Relaxed structures from a DFT study of SiH3(NMe2) adsorbed on a free sheet of graphene

They can include metastable forms and reference structures, such as a clean host or a free molecule. Learned potentials proposed many of the starting structures, and made any amorphous part.

A slab (C52H9NSi), relaxed in r2SCAN+rVV10 with the first atom held:
63
Lattice="12.2736 0 0 -6.1368 10.6293 0 0 0 21" pbc="T T F"
C 0 0 5.001
C 2.455 0 5.006
C 4.909 0 5.01
C 7.364 0 5.011
C 9.819 0 5.008
C 0 1.417 4.996
C 2.455 1.417 5.005
C 4.909 1.417 5.013
C 7.364 1.417 5.01
C 9.819 1.417 5
C -1.227 2.127 4.992
C 1.227 2.126 4.997
C 3.682 2.126 5.01
C 6.137 2.126 5.013
C 8.591 2.126 5.001
C -1.227 3.544 4.98
C 1.227 3.543 4.991
C 3.682 3.543 5.011
C 6.137 3.543 5.012
C 8.592 3.543 4.993
C -2.455 4.252 4.98
C 0 4.252 4.979
C 2.454 4.252 5.003
C 4.909 4.252 5.015
C 7.364 4.252 5.005
C -2.454 5.669 4.982
C 0 5.669 4.982
C 2.454 5.669 5.006
C 4.909 5.669 5.015
C 7.364 5.669 5.005
C -3.682 6.377 4.996
C -1.227 6.377 4.98
C 1.227 6.377 4.997
C 3.682 6.378 5.014
C 6.137 6.378 5.013
C -3.682 7.795 5.001
C -1.227 7.794 4.991
C 1.227 7.795 5.004
C 3.682 7.795 5.014
C 6.137 7.795 5.011
C -4.909 8.503 5.007
C -2.455 8.503 4.999
C 0 8.503 5.001
C 2.454 8.503 5.011
C 4.909 8.503 5.012
C -4.909 9.92 5.005
C -2.455 9.92 5.006
C 0 9.92 5.009
C 2.455 9.92 5.011
C 4.909 9.921 5.007
H 9.854 3.04 7.707
H -0.014 3.055 7.707
H -2.466 6.973 7.878
H -0.013 6.987 7.886
H 0.864 4.539 8.097
H 8.959 4.514 8.099
N -1.226 4.707 8.146
C -0.012 3.94 8.354
C 9.843 3.925 8.355
Si -1.238 6.394 8.479
H 0.1 3.591 9.392
H 9.735 3.574 9.392
H -1.245 6.743 9.933

A slab (C52H9NSi), relaxed in r2SCAN+rVV10 with the first atom held:
63
Lattice="12.2736 0 0 -6.1368 10.6293 0 0 0 21" pbc="T T F"
C 0 0 5.001
C 2.455 -0.001 5.002
C 4.91 -0.001 5.005
C 7.364 -0.001 5.003
C 9.819 -0.001 4.998
C 0 1.417 4.983
C 2.454 1.417 4.991
C 4.91 1.416 5.003
C 7.365 1.416 5.001
C 9.82 1.417 4.988
C -1.227 2.125 4.978
C 1.227 2.125 4.979
C 3.682 2.125 4.997
C 6.137 2.125 5.004
C 8.592 2.125 4.994
C -1.227 3.542 4.977
C 1.227 3.542 4.978
C 3.682 3.542 4.998
C 6.137 3.542 5.005
C 8.592 3.542 4.996
C -2.454 4.25 4.99
C 0 4.25 4.975
C 2.454 4.25 4.991
C 4.91 4.251 5.005
C 7.365 4.251 5.004
C -2.454 5.668 4.998
C 0 5.667 4.986
C 2.455 5.668 4.997
C 4.91 5.668 5.008
C 7.364 5.668 5.008
C -3.682 6.377 5.007
C -1.227 6.376 4.995
C 1.227 6.377 4.994
C 3.682 6.377 5.006
C 6.137 6.377 5.011
C -3.682 7.794 5.01
C -1.227 7.794 5.003
C 1.228 7.794 5.002
C 3.682 7.794 5.008
C 6.137 7.794 5.013
C -4.909 8.503 5.012
C -2.455 8.502 5.008
C 0 8.503 5.003
C 2.455 8.503 5.005
C 4.91 8.503 5.011
C -4.909 9.92 5.007
C -2.455 9.92 5.006
C 0 9.92 5.005
C 2.455 9.92 5.003
C 4.91 9.92 5.004
H 2.268 2.732 7.705
H 1.063 4.814 7.706
H 11.149 0.743 7.88
H 9.921 2.866 7.883
H 1.431 1.224 8.094
N 0.23 2.942 8.144
H -0.661 4.84 8.1
C 1.505 2.282 8.352
C 0.295 4.376 8.354
Si 11.043 2.097 8.478
H 1.862 2.36 9.39
H 0.543 4.645 9.392
H 10.743 1.921 9.932
